Relaxed structures from a DFT study of an O vacancy holding one H in amorphous Ga-Zn oxide (Ga:Zn = 1:2)

They can include metastable forms and reference structures, such as a clean host or a free molecule. Learned potentials proposed many of the starting structures, and made any amorphous part.

A periodic cell (Ga24O84Zn48), relaxed in r2SCAN:
156
Lattice="12.448 0 0 0 12.448 0 0 0 12.448" pbc="T T T"
Zn 6.078 10.549 0.11
O 6.477 0.043 0.155
Zn 8.878 2.755 0.212
Zn 12.302 10.509 0.153
Zn 6.433 4.402 0.341
Ga 11.75 4.38 0.308
Ga 8.984 5.813 0.31
O 10.805 5.935 0.31
O 11.375 12.196 0.303
Ga 8.346 12.27 0.262
Zn 9.323 9.027 0.35
Zn 4.867 7.386 0.478
O 2.982 7.408 0.667
Zn 11.858 7.493 0.724
O 2.905 12.354 0.758
Ga 2.399 1.646 0.922
O 7.054 2.7 1.021
O 10.722 3.014 0.966
Zn 11.924 1.455 1.117
O 3.99 2.573 1.138
Zn 2.533 5.557 1.082
O 5.74 9.027 1.227
Zn 5.573 1.356 1.309
O 6.066 6.054 1.325
O 0.752 4.739 1.375
Zn 7.208 7.69 1.591
Zn 2.177 10.699 1.588
O 8.979 12.05 1.931
O 8.717 5.253 2.085
O 8.751 8.612 2.14
O 0.289 10.694 2.198
O 1.185 2.024 2.292
Zn 10.818 11.543 2.335
O 12.2 7.85 2.533
Zn 10.08 4.146 2.871
O 2.857 4.714 2.919
Ga 4.945 9.488 2.878
O 3.496 10.578 2.909
Zn 7.35 2.542 2.98
Zn 6.975 5.389 3.025
O 6.336 0.858 3.091
Zn 4.242 3.3 3.089
Ga 1.087 3.933 3.057
Zn 7.601 11.809 3.233
O 11.471 0.762 3.298
O 9.175 2.543 3.337
Ga 12.332 9.418 3.472
O 4.522 7.825 3.565
O 6.355 10.418 3.583
O 6.042 3.829 3.729
O 11.787 4.506 3.827
O 10.582 10.078 3.762
Ga 0.735 1.148 3.899
Zn 11.928 6.476 3.875
Ga 9.226 8.611 3.867
Zn 3.21 6.331 4.114
Zn 3.431 12.088 4.062
O 7.28 6.893 4.228
Ga 10.036 1.346 4.344
O 3.839 1.748 4.26
O 1.378 6.636 4.525
O 1.141 2.816 4.67
O 10.24 7.252 4.667
O 1.586 12.251 4.689
Zn 5.587 1.012 4.881
O 8.966 12.383 4.889
Ga 5.682 7.406 4.976
O 0.55 9.415 5.211
O 8.355 9.417 5.282
O 4.63 5.977 5.485
Zn 8.677 6.197 5.472
Zn 6.48 10.362 5.481
Zn 9.828 10.748 5.492
Zn 6.659 3.719 5.644
O 8.459 4.334 5.605
O 4.681 11.79 5.582
Zn 2.828 2.524 5.744
Zn 12.09 3.595 5.659
O 10.779 2.127 5.837
Ga 1.094 7.758 5.921
Zn 0.9 11.172 6.146
O 6.806 1.719 6.19
O 5.612 8.759 6.177
Zn 10.621 7.962 6.604
Zn 8.219 0.47 6.66
O 2.772 4.225 6.661
Zn 9.456 3.36 6.901
O 12.191 6.953 6.851
Zn 3.962 9.284 6.989
Ga 3.632 12.233 7.025
Ga 4.322 5.103 7.069
O 8.827 7.241 7.141
O 2.52 7.959 7.058
O 10.257 9.826 7.148
O 7.344 11.172 7.104
O 2.657 1.302 7.257
O 5.675 3.923 7.32
Zn 8.16 9.107 7.336
O 2.513 10.754 7.26
O 11.954 12.13 7.317
O 12.414 3.115 7.534
Ga 11.44 1.483 7.75
O 9.458 1.476 7.922
Zn 5.905 2.124 7.936
Zn 1.691 3.747 8.112
O 10.11 4.703 8.088
O 4.964 0.393 8.279
Zn 11.778 5.704 8.309
Ga 11.231 10.771 8.39
Ga 6.093 11.354 8.449
O 4.909 10.001 8.55
O 4.043 6.096 8.628
Ga 9.15 6.182 8.643
Ga 2.491 7.079 8.634
O 1.24 5.731 9.002
Zn 1.822 10.334 9.135
Zn 3.005 1.16 9.208
O 7.868 9.071 9.337
O -0.001 9.71 9.254
O 7.547 5.914 9.446
O 10.648 6.952 9.43
Zn 8.578 1.205 9.595
O 6.95 2.285 9.635
O 11.77 1.417 9.695
O 10.062 11.366 9.731
O 2.2 2.883 9.782
O 7.225 11.979 9.799
O 2.652 8.434 9.95
O 2.255 11.978 10.001
Zn 7.176 4.16 10.08
Ga 8.441 10.576 10.139
Zn 4.609 9.103 10.176
Zn 11.587 8.29 10.323
Zn 4.619 5.818 10.44
Ga 0.571 2.447 10.54
Zn 7.288 7.537 10.475
Zn 6.056 0.934 10.805
Ga 1.228 5.47 10.842
Zn 10.897 0.248 10.964
O 4.158 1.246 10.987
O 12.371 4.173 11.012
O 5.364 7.532 11.005
O 5.431 4.236 11.116
Zn 3.781 3.198 11.322
O 4.579 10.607 11.398
O 9.079 1.078 11.54
O 0.629 7.134 11.5
Ga 3.341 11.942 11.458
O 2.862 5.038 11.576
O 8.324 4.405 11.768
Ga 2.087 8.284 11.774
O 8.226 10.499 11.998
O 11.117 9.032 12.122
O 0.976 1.836 12.201
O 8.247 7.425 12.213
O 1.685 9.98 12.256

A periodic cell (Ga24HO83Zn48, charge +1), relaxed in r2SCAN:
156
Lattice="12.448 0 0 0 12.448 0 0 0 12.448" pbc="T T T"
Zn 6.099 10.439 0.116
Zn 12.277 10.475 0.142
Zn 8.829 2.764 0.201
O 6.437 12.425 0.165
Zn 6.341 4.333 0.328
Ga 11.714 4.432 0.294
Zn 9.256 8.919 0.288
Ga 8.306 12.247 0.319
O 11.375 12.194 0.345
Ga 8.9 5.878 0.366
O 10.747 5.967 0.373
Zn 5.117 7.272 0.475
O 3.157 7.354 0.615
O 2.987 12.381 0.711
Zn 11.842 7.519 0.756
Ga 2.395 1.646 0.896
O 6.982 2.637 0.988
O 10.699 3.041 0.957
Zn 11.919 1.485 1.092
O 3.984 2.557 1.135
Zn 2.553 5.553 1.05
H 5.744 5.75 1.067
Zn 5.494 1.263 1.292
O 0.747 4.75 1.341
O 5.736 8.925 1.323
Zn 2.194 10.763 1.482
O 8.954 12.013 1.983
O 8.7 5.253 2.11
O 8.993 8.643 2.168
O 0.352 10.774 2.16
O 1.176 2.007 2.271
Zn 10.846 11.594 2.315
O 12.188 7.942 2.574
Zn 7.187 8.485 2.632
Zn 10.115 4.104 2.771
Zn 7.267 2.445 2.925
O 2.831 4.676 2.896
Ga 4.721 9.44 2.865
O 3.416 10.643 2.904
Ga 1.06 3.913 3.015
O 6.286 0.745 3.09
Zn 4.219 3.271 3.06
O 11.428 0.828 3.31
O 9.077 2.601 3.338
Zn 7.578 11.748 3.293
Zn 7.284 5.209 3.361
Ga 0.092 9.522 3.472
O 6.357 10.183 3.505
O 4.307 7.812 3.61
O 6.01 3.78 3.704
O 11.778 4.5 3.785
Ga 9.655 8.773 3.828
Ga 0.714 1.134 3.876
Zn 11.955 6.477 3.853
O 10.816 10.254 3.86
O 7.082 7.049 4.041
Zn 3.416 12.147 4.076
Zn 3.131 6.198 4.154
Ga 9.957 1.382 4.303
O 3.852 1.739 4.273
O 1.131 2.799 4.649
O 1.334 6.591 4.58
O 10.336 7.301 4.718
O 1.564 12.257 4.688
Zn 5.608 1.013 4.907
O 8.922 12.403 4.871
Ga 5.501 7.382 4.975
O 8.473 9.444 5.123
O 0.717 9.46 5.206
O 8.184 4.719 5.301
Zn 8.549 6.616 5.405
Zn 6.539 10.272 5.446
O 4.623 5.862 5.472
Zn 9.856 10.843 5.538
O 4.729 11.752 5.534
Zn 12.102 3.535 5.646
Zn 2.809 2.5 5.744
Zn 6.529 3.731 5.651
O 10.558 2.297 5.794
Ga 1.149 7.796 5.926
O 6.852 1.759 6.175
O 5.606 8.73 6.157
Zn 0.946 11.222 6.205
Zn 9.452 3.784 6.374
Zn 8.244 0.488 6.679
O 2.724 4.202 6.659
Zn 10.672 8.044 6.662
O 12.265 7.129 6.968
O 2.61 7.899 7.03
Zn 3.986 9.279 7.025
Ga 3.712 12.192 7.014
Ga 4.277 5.058 7.105
O 8.824 7.393 7.145
O 7.366 11.115 7.069
O 2.713 1.251 7.231
O 10.247 9.902 7.181
O 2.564 10.74 7.283
O 11.985 12.154 7.348
O 5.635 3.882 7.351
Zn 8.231 9.244 7.413
O 12.384 3.041 7.514
Ga 11.364 1.482 7.83
O 10.108 4.839 7.784
O 9.505 1.195 7.982
Zn 5.949 2.093 7.96
Zn 1.64 3.727 8.111
O 5.04 0.346 8.243
Zn 11.795 5.754 8.264
Ga 11.253 10.811 8.439
Ga 6.145 11.306 8.459
O 4.024 6.059 8.641
Ga 9.156 6.226 8.575
Ga 2.481 7.059 8.626
O 4.964 9.955 8.575
O 1.228 5.705 8.997
Zn 2.964 1.119 9.172
O 0.01 9.686 9.238
Zn 1.841 10.287 9.163
O 7.582 5.874 9.379
O 10.651 6.904 9.44
O 7.895 9.067 9.383
Zn 8.602 1.152 9.624
O 7.002 2.263 9.644
O 11.722 1.431 9.753
O 2.17 2.842 9.762
O 10.114 11.288 9.847
O 7.252 11.941 9.815
O 2.661 8.403 9.946
O 2.289 11.938 10.001
Zn 7.182 4.152 10.073
Zn 4.628 9.045 10.186
Ga 8.465 10.552 10.215
Zn 11.592 8.276 10.32
Zn 7.313 7.483 10.444
Zn 4.576 5.784 10.461
Ga 0.545 2.456 10.552
Zn 6.103 0.929 10.82
Ga 1.215 5.464 10.842
O 4.195 1.223 10.922
Zn 10.872 0.246 11.018
O 12.338 4.181 11.006
O 5.396 7.47 10.987
O 5.416 4.176 11.052
Zn 3.758 3.161 11.23
Ga 3.425 11.934 11.416
O 2.85 4.99 11.547
O 0.659 7.114 11.549
O 4.561 10.507 11.462
O 9.047 1.056 11.6
O 8.229 4.437 11.839
Ga 2.156 8.238 11.8
O 11.091 9.01 12.105
O 8.182 10.471 12.061
O 0.969 1.822 12.192
O 8.167 7.414 12.191
O 1.662 9.92 12.249

A periodic cell (Ga24HO83Zn48, charge +1), relaxed in HSE06:
156
Lattice="12.448 0 0 0 12.448 0 0 0 12.448" pbc="T T T"
Zn 6.088 10.443 0.116
Zn 8.834 2.76 0.201
Zn 12.287 10.462 0.163
O 6.434 12.427 0.153
Zn 6.34 4.322 0.315
Ga 11.718 4.431 0.289
Zn 9.242 8.915 0.285
Ga 8.294 12.246 0.314
Ga 8.902 5.869 0.366
O 10.746 5.956 0.384
O 11.395 12.193 0.356
Zn 5.118 7.291 0.476
O 3.16 7.336 0.607
O 2.98 12.382 0.699
Zn 11.835 7.511 0.764
Ga 2.404 1.643 0.905
O 10.71 3.039 0.941
O 6.984 2.63 0.977
Zn 2.556 5.536 1.039
Zn 11.935 1.489 1.085
H 5.752 5.751 1.075
O 3.985 2.546 1.155
Zn 5.501 1.262 1.292
O 0.752 4.735 1.329
O 5.734 8.939 1.336
Zn 2.204 10.765 1.483
O 8.949 12.001 1.967
O 8.696 5.246 2.104
O 8.989 8.628 2.163
O 0.366 10.767 2.168
O 1.175 1.997 2.272
Zn 10.846 11.604 2.317
O 12.179 7.945 2.584
Zn 7.189 8.501 2.652
Zn 10.116 4.097 2.76
Zn 7.258 2.455 2.914
O 2.817 4.674 2.899
Ga 4.728 9.451 2.878
O 3.438 10.661 2.895
Ga 1.054 3.905 3.007
O 6.284 0.753 3.093
Zn 4.213 3.27 3.074
O 11.425 0.823 3.325
O 9.076 2.586 3.294
Zn 7.577 11.764 3.283
Zn 7.286 5.223 3.362
Ga 0.096 9.522 3.474
O 6.363 10.191 3.514
O 4.296 7.825 3.607
O 6.012 3.789 3.696
O 11.786 4.498 3.764
Ga 9.681 8.756 3.801
O 10.819 10.244 3.847
Ga 0.709 1.129 3.871
Zn 11.962 6.472 3.863
O 7.058 7.053 4.044
Zn 3.112 6.204 4.143
Zn 3.414 12.143 4.096
Ga 9.945 1.392 4.291
O 3.855 1.746 4.291
O 1.125 2.79 4.637
O 1.329 6.618 4.596
O 10.333 7.293 4.712
O 1.563 12.267 4.693
Zn 5.606 1.007 4.913
O 8.928 12.406 4.867
Ga 5.476 7.374 4.968
O 8.492 9.411 5.098
O 0.719 9.472 5.205
O 8.172 4.743 5.306
Zn 8.526 6.648 5.407
O 4.593 5.867 5.471
Zn 6.582 10.221 5.451
Zn 9.843 10.827 5.513
O 4.723 11.758 5.546
Zn 12.095 3.487 5.64
Zn 6.529 3.735 5.643
O 10.514 2.332 5.765
Zn 2.792 2.485 5.755
Ga 1.15 7.82 5.936
O 5.595 8.718 6.144
O 6.861 1.762 6.172
Zn 0.962 11.233 6.213
Zn 9.445 3.817 6.378
Zn 10.66 8.053 6.633
Zn 8.259 0.497 6.67
O 2.71 4.191 6.667
O 12.263 7.17 6.975
O 2.602 7.913 7.045
Zn 3.991 9.282 7.028
Ga 3.725 12.19 7.028
Ga 4.259 5.051 7.095
O 7.385 11.104 7.064
O 2.72 1.239 7.242
O 8.827 7.399 7.153
O 10.246 9.914 7.173
O 5.612 3.876 7.328
O 2.573 10.746 7.297
O 12 12.146 7.378
O 12.383 2.992 7.509
Zn 8.259 9.249 7.457
O 10.127 4.861 7.781
Ga 11.38 1.456 7.879
Zn 5.957 2.098 7.95
O 9.527 1.176 7.988
Zn 1.616 3.73 8.111
O 5.057 0.341 8.24
Zn 11.794 5.811 8.275
Ga 11.247 10.803 8.441
Ga 6.158 11.305 8.441
O 4.012 6.049 8.631
Ga 9.164 6.231 8.576
Ga 2.483 7.06 8.628
O 4.989 9.95 8.567
O 1.224 5.715 8.999
Zn 2.929 1.112 9.178
O 0.002 9.687 9.244
Zn 1.83 10.289 9.166
O 7.595 5.871 9.373
O 7.904 9.074 9.403
O 10.638 6.92 9.456
Zn 8.601 1.155 9.621
O 7.008 2.266 9.633
O 11.728 1.426 9.786
O 2.156 2.842 9.758
O 7.257 11.94 9.801
O 10.117 11.276 9.853
O 2.663 8.391 9.955
O 2.283 11.933 10.014
Zn 7.188 4.155 10.081
Zn 4.622 9.054 10.18
Ga 8.463 10.563 10.222
Zn 11.588 8.286 10.338
Zn 7.314 7.474 10.444
Zn 4.578 5.795 10.452
Ga 0.544 2.464 10.568
Zn 6.097 0.924 10.798
Ga 1.213 5.467 10.839
O 4.191 1.226 10.914
Zn 10.866 0.228 11.034
O 5.414 4.184 11.041
O 12.34 4.186 11.005
O 5.397 7.477 10.985
Zn 3.755 3.169 11.191
O 4.563 10.519 11.449
Ga 3.429 11.942 11.413
O 2.846 4.99 11.531
O 9.048 1.044 11.599
O 0.664 7.106 11.558
O 8.236 4.431 11.838
Ga 2.157 8.226 11.806
O 11.089 9.008 12.125
O 8.176 10.473 12.059
O 0.989 1.844 12.2
O 8.176 7.398 12.184
O 1.666 9.899 12.264

A periodic cell (Ga24O84Zn48), relaxed in HSE06:
156
Lattice="12.448 0 0 0 12.448 0 0 0 12.448" pbc="T T T"
O 6.477 0.044 0.146
Zn 6.073 10.549 0.103
Zn 8.879 2.757 0.205
Zn 12.306 10.5 0.168
Zn 6.435 4.404 0.335
Ga 11.75 4.38 0.302
Ga 8.984 5.812 0.316
O 10.801 5.927 0.319
Zn 9.31 9.025 0.343
O 11.389 12.197 0.305
Ga 8.34 12.267 0.255
Zn 4.878 7.396 0.477
O 2.992 7.39 0.656
Zn 11.852 7.486 0.732
O 2.895 12.353 0.744
Ga 2.402 1.64 0.924
O 7.056 2.702 1.018
O 10.726 3.015 0.954
Zn 11.935 1.461 1.103
O 3.987 2.561 1.145
Zn 2.529 5.545 1.074
O 5.744 9.032 1.234
Zn 5.581 1.356 1.307
O 6.072 6.056 1.322
O 0.752 4.726 1.366
Zn 7.211 7.693 1.594
Zn 2.184 10.696 1.583
O 8.975 12.035 1.916
O 8.714 5.248 2.082
O 8.766 8.594 2.141
O 0.297 10.692 2.204
O 1.182 2.014 2.285
Zn 10.822 11.555 2.338
O 12.205 7.853 2.539
Zn 10.082 4.139 2.864
O 2.844 4.71 2.92
Ga 4.952 9.491 2.885
O 3.512 10.586 2.896
Zn 7.352 2.542 2.973
Ga 1.083 3.925 3.047
Zn 6.968 5.386 3.022
O 6.337 0.86 3.091
Zn 4.236 3.295 3.098
Zn 7.601 11.818 3.227
O 11.468 0.761 3.312
O 9.176 2.543 3.342
Ga 12.338 9.42 3.471
O 4.514 7.833 3.566
O 6.36 10.421 3.584
O 6.043 3.822 3.729
O 11.796 4.507 3.814
O 10.59 10.076 3.758
Ga 0.734 1.142 3.888
Zn 11.937 6.477 3.883
Ga 9.25 8.615 3.858
Zn 3.195 6.331 4.112
Zn 3.426 12.073 4.077
O 7.255 6.878 4.236
Ga 10.035 1.352 4.348
O 3.837 1.748 4.269
O 1.374 6.66 4.542
O 1.138 2.805 4.653
O 10.241 7.251 4.664
O 1.583 12.255 4.686
Zn 5.581 1.01 4.878
O 8.972 12.388 4.89
Ga 5.662 7.396 4.974
O 0.551 9.428 5.209
O 8.37 9.402 5.274
O 4.605 5.981 5.49
Zn 8.658 6.213 5.477
Zn 6.499 10.332 5.478
Zn 9.823 10.746 5.481
Zn 12.097 3.567 5.649
Zn 6.666 3.717 5.647
O 8.456 4.348 5.63
O 4.679 11.79 5.587
O 10.763 2.134 5.838
Zn 2.812 2.508 5.751
Ga 1.095 7.782 5.931
O 6.804 1.716 6.188
O 5.605 8.751 6.165
Zn 0.91 11.186 6.15
Zn 10.613 7.971 6.587
Zn 8.22 0.476 6.654
O 2.764 4.212 6.666
Zn 9.47 3.377 6.91
O 12.194 6.992 6.865
Zn 3.967 9.282 6.994
Ga 3.646 12.226 7.034
Ga 4.308 5.094 7.063
O 8.835 7.245 7.148
O 2.514 7.971 7.072
O 10.255 9.838 7.147
O 7.352 11.168 7.099
O 2.667 1.286 7.261
O 5.656 3.918 7.308
Zn 8.181 9.113 7.349
O 2.517 10.76 7.267
O 11.952 12.132 7.327
O 12.415 3.089 7.526
Ga 11.437 1.478 7.763
O 9.464 1.474 7.927
Zn 5.911 2.126 7.931
Zn 1.674 3.753 8.114
O 10.129 4.72 8.093
O 4.974 0.385 8.278
Zn 11.776 5.754 8.321
Ga 11.224 10.775 8.39
Ga 6.101 11.351 8.436
O 4.925 9.997 8.546
O 4.029 6.085 8.621
Ga 9.158 6.186 8.644
Ga 2.49 7.078 8.636
O 1.237 5.737 9.008
Zn 1.811 10.34 9.135
Zn 2.983 1.155 9.209
O 7.873 9.079 9.344
O 12.437 9.721 9.257
O 7.561 5.914 9.443
O 10.636 6.97 9.445
Zn 8.576 1.209 9.596
O 6.953 2.288 9.63
O 11.771 1.418 9.707
O 10.062 11.359 9.736
O 2.19 2.88 9.779
O 7.228 11.977 9.787
O 2.652 8.421 9.958
O 2.256 11.973 10.009
Zn 7.175 4.165 10.087
Ga 8.439 10.583 10.138
Zn 4.599 9.11 10.174
Zn 11.588 8.302 10.336
Zn 4.616 5.827 10.432
Ga 0.567 2.452 10.543
Zn 7.29 7.533 10.473
Zn 6.053 0.928 10.789
Ga 1.225 5.469 10.841
Zn 10.895 0.242 10.968
O 4.158 1.248 10.981
O 12.372 4.174 11.013
O 5.365 7.536 11
O 5.428 4.244 11.111
Zn 3.779 3.202 11.302
O 4.577 10.612 11.395
O 9.078 1.072 11.542
O 0.633 7.125 11.508
Ga 3.35 11.951 11.453
O 2.857 5.035 11.565
O 8.324 4.41 11.771
Ga 2.088 8.27 11.778
O 8.222 10.501 11.991
O 11.115 9.028 12.138
O 0.99 1.852 12.199
O 8.246 7.418 12.216
O 1.681 9.955 12.267

A periodic cell (Ga24HO83Zn48, charge -1), relaxed in r2SCAN:
156
Lattice="12.448 0 0 0 12.448 0 0 0 12.448" pbc="T T T"
O 6.492 0.073 0.136
Zn 6.055 10.604 0.081
Zn 8.845 2.8 0.212
Zn 12.347 10.502 0.155
Ga 8.36 12.262 0.25
Ga 11.781 4.391 0.336
Ga 8.979 5.761 0.266
O 11.44 12.205 0.286
O 10.821 5.933 0.43
Zn 9.322 9.022 0.359
Zn 5.599 4.028 0.532
O 3.09 7.334 0.639
Zn 5.011 7.321 0.622
Zn 11.86 7.511 0.741
O 2.892 12.352 0.723
Ga 2.461 1.665 0.904
O 6.973 2.761 0.958
O 10.765 3.003 0.974
Zn 2.745 5.41 1.032
Zn 11.98 1.466 1.081
H 4.53 5.092 1.129
O 5.706 9.145 1.21
O 4.079 2.47 1.297
O 0.867 4.688 1.321
Zn 5.62 1.245 1.411
Zn 7.168 7.673 1.542
Zn 2.195 10.716 1.611
O 8.997 12.04 1.915
O 8.671 5.136 2.011
O 8.71 8.615 2.133
O 0.301 10.7 2.209
O 1.21 1.989 2.271
Zn 10.835 11.544 2.318
O 12.215 7.862 2.548
Zn 10.096 4.126 2.818
Zn 6.91 5.616 2.808
Zn 7.355 2.694 2.925
Ga 4.969 9.534 2.884
O 3.527 10.643 2.917
Ga 1.097 3.922 3.046
O 2.831 4.682 3.053
O 6.439 0.925 3.152
Zn 4.255 3.33 3.192
O 11.462 0.745 3.306
O 9.175 2.525 3.291
Zn 7.654 11.83 3.264
Ga 12.324 9.429 3.486
O 4.5 7.893 3.614
O 6.374 10.466 3.6
O 6.069 3.986 3.658
O 10.566 10.065 3.749
O 11.796 4.506 3.789
Ga 0.729 1.122 3.876
Zn 11.924 6.483 3.882
Ga 9.186 8.584 3.859
Zn 3.174 6.357 4.133
Zn 3.458 12.14 4.077
Ga 10.013 1.341 4.327
O 3.89 1.756 4.334
O 7.294 6.863 4.309
O 1.349 6.68 4.56
O 1.115 2.78 4.661
O 10.225 7.24 4.665
O 1.601 12.243 4.674
Zn 5.644 1.019 4.922
O 8.967 12.368 4.895
Ga 5.688 7.413 4.986
O 0.536 9.451 5.229
O 8.353 9.406 5.29
O 4.585 6.026 5.501
Zn 8.675 6.159 5.507
Zn 6.479 10.377 5.492
Zn 9.831 10.727 5.483
Zn 12.043 3.559 5.612
Zn 6.672 3.757 5.579
O 8.492 4.295 5.624
O 4.722 11.785 5.58
O 10.743 2.1 5.832
Zn 2.791 2.519 5.762
Ga 1.071 7.801 5.951
O 6.861 1.742 6.211
O 5.66 8.752 6.217
Zn 0.924 11.203 6.157
O 2.74 4.236 6.645
Zn 10.572 7.974 6.593
Zn 8.236 0.456 6.679
O 12.161 7.008 6.877
Zn 9.444 3.341 6.952
Zn 3.989 9.259 7
Ga 3.669 12.211 7.016
Ga 4.299 5.105 7.053
O 2.51 7.975 7.082
O 7.341 11.175 7.121
O 2.619 1.235 7.212
O 5.632 3.9 7.224
O 8.812 7.225 7.172
O 10.245 9.834 7.152
Zn 8.096 9.076 7.328
O 2.539 10.739 7.256
O 11.966 12.128 7.329
O 12.365 3.112 7.498
Ga 11.427 1.471 7.748
Zn 5.942 2.151 7.937
O 9.458 1.468 7.951
Zn 1.591 3.844 8.061
O 10.092 4.718 8.111
O 4.968 0.402 8.273
Zn 11.725 5.762 8.313
Ga 11.237 10.758 8.387
Ga 6.091 11.358 8.473
O 4.033 6.075 8.629
Ga 2.496 7.076 8.648
O 4.916 9.991 8.563
Ga 9.109 6.171 8.693
O 1.196 5.76 8.981
Zn 2.885 1.093 9.143
Zn 1.841 10.276 9.12
O 0.004 9.686 9.241
O 7.839 9.081 9.332
O 7.487 5.909 9.46
O 10.608 6.961 9.481
Zn 8.562 1.23 9.627
O 11.76 1.421 9.695
O 6.935 2.297 9.652
O 2.122 2.857 9.656
O 10.078 11.35 9.736
O 7.231 11.992 9.81
O 2.671 8.424 9.967
O 2.188 11.943 9.995
Ga 8.443 10.578 10.128
Zn 4.633 9.097 10.206
Zn 7.217 4.163 10.258
Zn 11.578 8.304 10.343
Ga 0.53 2.481 10.532
Zn 4.635 5.852 10.458
Zn 7.289 7.544 10.487
Zn 6.004 0.965 10.803
Ga 1.172 5.512 10.829
O 4.088 1.276 10.942
Zn 3.654 3.233 10.921
Zn 10.893 0.242 10.964
O 5.371 4.175 11.039
O 12.337 4.197 11.004
O 5.375 7.532 11.068
O 4.613 10.695 11.3
O 2.832 5.03 11.421
Ga 3.308 11.954 11.425
O 0.636 7.165 11.517
O 9.094 1.086 11.559
O 8.636 4.363 11.587
Ga 2.152 8.244 11.819
O 8.241 10.5 11.986
O 11.127 9.053 12.139
O 1.052 1.889 12.167
O 8.301 7.409 12.177
O 1.732 9.942 12.295

A periodic cell (Ga24HO83Zn48, charge -1), relaxed in HSE06:
156
Lattice="12.448 0 0 0 12.448 0 0 0 12.448" pbc="T T T"
O 6.492 0.072 0.128
Zn 6.045 10.604 0.075
Zn 8.851 2.8 0.201
Zn 12.353 10.492 0.174
Ga 8.353 12.258 0.244
Ga 11.782 4.389 0.333
Ga 8.978 5.76 0.274
Zn 9.317 9.021 0.341
O 11.45 12.202 0.289
O 10.82 5.922 0.443
Zn 5.627 4.039 0.518
O 3.104 7.309 0.63
Zn 5.026 7.312 0.631
Zn 11.857 7.502 0.748
O 2.873 12.343 0.701
Ga 2.453 1.648 0.909
O 6.98 2.756 0.955
O 10.768 3.003 0.967
Zn 2.741 5.394 1.026
Zn 11.987 1.468 1.068
H 4.512 5.034 1.172
O 5.709 9.152 1.215
O 4.065 2.446 1.295
O 0.867 4.67 1.315
Zn 5.627 1.252 1.404
Zn 7.187 7.699 1.553
Zn 2.207 10.705 1.605
O 8.994 12.032 1.902
O 8.665 5.141 2.012
O 8.738 8.622 2.132
O 0.31 10.701 2.215
O 1.2 1.973 2.267
Zn 10.836 11.555 2.324
O 12.221 7.87 2.554
Zn 10.092 4.126 2.811
Zn 6.889 5.611 2.804
Zn 7.355 2.692 2.92
Ga 4.976 9.536 2.887
O 3.545 10.653 2.904
Ga 1.089 3.915 3.041
O 6.438 0.927 3.148
O 2.812 4.675 3.063
Zn 4.246 3.324 3.177
O 11.455 0.741 3.326
O 9.175 2.531 3.299
Zn 7.652 11.839 3.257
Ga 12.335 9.434 3.487
O 4.492 7.901 3.609
O 6.38 10.468 3.6
O 6.062 3.973 3.657
O 11.802 4.51 3.779
Ga 9.22 8.6 3.849
O 10.581 10.07 3.751
Ga 0.723 1.114 3.869
Zn 11.934 6.487 3.888
Zn 3.16 6.352 4.132
Zn 3.452 12.129 4.09
Ga 10.01 1.35 4.333
O 3.885 1.756 4.334
O 7.26 6.845 4.312
O 1.108 2.768 4.646
O 1.346 6.704 4.574
O 10.225 7.243 4.658
O 1.596 12.247 4.673
Zn 5.636 1.022 4.915
O 8.97 12.376 4.896
Ga 5.664 7.408 4.981
O 0.54 9.463 5.229
O 8.369 9.395 5.28
O 4.558 6.036 5.51
Zn 8.653 6.18 5.504
Zn 6.493 10.352 5.489
Zn 9.825 10.732 5.476
Zn 12.048 3.537 5.606
Zn 6.673 3.765 5.583
O 4.722 11.789 5.582
O 8.483 4.315 5.651
O 10.726 2.111 5.836
Zn 2.78 2.508 5.76
Ga 1.073 7.823 5.96
O 6.855 1.743 6.206
O 5.643 8.751 6.198
Zn 0.935 11.215 6.164
Zn 10.568 7.982 6.574
Zn 8.232 0.466 6.673
O 2.733 4.221 6.652
O 12.164 7.037 6.881
Zn 9.456 3.361 6.959
Ga 4.284 5.098 7.049
Zn 3.99 9.259 7.005
Ga 3.684 12.209 7.023
O 2.499 7.99 7.1
O 10.244 9.846 7.15
O 7.351 11.171 7.116
O 2.632 1.224 7.214
O 5.614 3.898 7.216
O 8.822 7.232 7.175
Zn 8.128 9.088 7.342
O 2.545 10.748 7.264
O 11.962 12.132 7.339
O 12.367 3.088 7.494
Ga 11.421 1.469 7.762
Zn 5.945 2.155 7.931
O 9.461 1.468 7.955
Zn 1.58 3.843 8.065
O 10.112 4.733 8.116
O 4.982 0.392 8.271
Zn 11.726 5.806 8.321
Ga 11.232 10.762 8.387
Ga 6.1 11.352 8.46
O 4.019 6.067 8.625
O 4.933 9.985 8.559
Ga 9.12 6.178 8.689
Ga 2.494 7.074 8.65
O 1.194 5.764 8.986
Zn 2.857 1.092 9.141
Zn 1.833 10.278 9.121
O 12.445 9.695 9.24
O 7.847 9.089 9.34
O 7.505 5.913 9.455
O 10.602 6.981 9.488
Zn 8.559 1.236 9.628
O 6.937 2.302 9.647
O 11.76 1.421 9.707
O 2.113 2.855 9.66
O 10.08 11.342 9.74
O 7.233 11.991 9.798
O 2.671 8.41 9.977
O 2.187 11.94 10
Ga 8.442 10.587 10.127
Zn 4.625 9.099 10.204
Zn 7.217 4.173 10.255
Zn 11.585 8.313 10.353
Ga 0.527 2.483 10.537
Zn 4.622 5.862 10.457
Zn 7.291 7.538 10.488
Zn 6.003 0.957 10.784
Ga 1.172 5.506 10.828
O 4.09 1.276 10.93
Zn 3.657 3.233 10.918
Zn 10.891 0.233 10.968
O 5.371 4.187 11.037
O 12.339 4.196 11.008
O 5.378 7.535 11.065
O 4.61 10.701 11.293
O 2.829 5.026 11.409
Ga 3.319 11.966 11.413
O 0.642 7.151 11.525
O 9.094 1.077 11.559
O 8.629 4.368 11.595
Ga 2.157 8.223 11.826
O 8.24 10.505 11.978
O 1.058 1.9 12.167
O 8.311 7.404 12.176
O 11.133 9.047 12.151
O 1.728 9.908 12.311
